Relaxed crystal structures

Sr3TeO6 (R-3), relaxed in r2SCAN:
{"group": "R-3", "cell": {"a": 9.862, "c": 11.534}, "sites": [["Sr", "18f", 0.0374, 0.2689, 0.2088], ["Te", "3a", 0, 0, 0], ["Te", "3b", 0, 0, 0.5], ["O", "18f", 0.025, 0.1702, 0.9013], ["O", "18f", 0.0264, 0.1766, 0.4073]]}

TlLa3O6 (R-3), relaxed in r2SCAN:
{"group": "R-3", "cell": {"a": 10.227, "c": 11.576}, "sites": [["La", "18f", 0.0407, 0.2662, 0.2037], ["Tl", "3a", 0, 0, 0], ["Tl", "3b", 0, 0, 0.5], ["O", "18f", 0.0283, 0.1884, 0.8777], ["O", "18f", 0.0312, 0.2143, 0.4037]]}

TlY3O6 (R-3), relaxed in r2SCAN:
{"group": "R-3", "cell": {"a": 9.613, "c": 11.243}, "sites": [["Y", "18f", 0.0403, 0.2657, 0.2075], ["Tl", "3a", 0, 0, 0], ["Tl", "3b", 0, 0, 0.5], ["O", "18f", 0.0284, 0.1888, 0.8683], ["O", "18f", 0.0254, 0.2206, 0.4022]]}

TlLa3O6 (R-3), relaxed in HSEsol:
{"group": "R-3", "cell": {"a": 10.104, "c": 11.472}, "sites": [["La", "18f", 0.0406, 0.2662, 0.204], ["Tl", "3a", 0, 0, 0], ["Tl", "3b", 0, 0, 0.5], ["O", "18f", 0.0283, 0.1877, 0.8783], ["O", "18f", 0.0311, 0.2135, 0.4043]]}

La3InO6 (R-3), relaxed in HSEsol:
{"group": "R-3", "cell": {"a": 10.009, "c": 11.348}, "sites": [["La", "18f", 0.0407, 0.2667, 0.2035], ["In", "3a", 0, 0, 0], ["In", "3b", 0, 0, 0.5], ["O", "18f", 0.0277, 0.185, 0.8834], ["O", "18f", 0.0315, 0.2072, 0.4046]]}

Ca3PoO6 (R-3), relaxed in r2SCAN:
{"group": "R-3", "cell": {"a": 9.56, "c": 11.294}, "sites": [["Ca", "18f", 0.0391, 0.2676, 0.2093], ["Po", "3a", 0, 0, 0], ["Po", "3b", 0, 0, 0.5], ["O", "18f", 0.0268, 0.1812, 0.8891], ["O", "18f", 0.0294, 0.1957, 0.4039]]}

Y3BiO6 (R-3), relaxed in HSEsol:
{"group": "R-3", "cell": {"a": 9.59, "c": 11.383}, "sites": [["Y", "18f", 0.0386, 0.2648, 0.2103], ["Bi", "3a", 0, 0, 0], ["Bi", "3b", 0, 0, 0.5], ["O", "18f", 0.028, 0.1891, 0.8623], ["O", "18f", 0.0236, 0.2255, 0.402]]}

La3BiO6 (R-3), relaxed in HSEsol:
{"group": "R-3", "cell": {"a": 10.146, "c": 11.841}, "sites": [["La", "18f", 0.0389, 0.2655, 0.2089], ["Bi", "3a", 0, 0, 0], ["Bi", "3b", 0, 0, 0.5], ["O", "18f", 0.0279, 0.1876, 0.8711], ["O", "18f", 0.029, 0.2196, 0.4049]]}

Mg3MoO6 (R-3), relaxed in HSEsol:
{"group": "R-3", "cell": {"a": 8.539, "c": 10.04}, "sites": [["Mg", "18f", 0.0428, 0.2702, 0.2064], ["Mo", "3a", 0, 0, 0], ["Mo", "3b", 0, 0, 0.5], ["O", "18f", 0.0215, 0.1861, 0.8868], ["O", "18f", 0.0243, 0.1967, 0.3974]]}

TlAc3O6 (R-3), relaxed in r2SCAN:
{"group": "R-3", "cell": {"a": 10.597, "c": 11.715}, "sites": [["Ac", "18f", 0.0423, 0.2666, 0.1988], ["Tl", "3a", 0, 0, 0], ["Tl", "3b", 0, 0, 0.5], ["O", "18f", 0.0284, 0.1885, 0.8837], ["O", "18f", 0.0337, 0.2103, 0.4036]]}
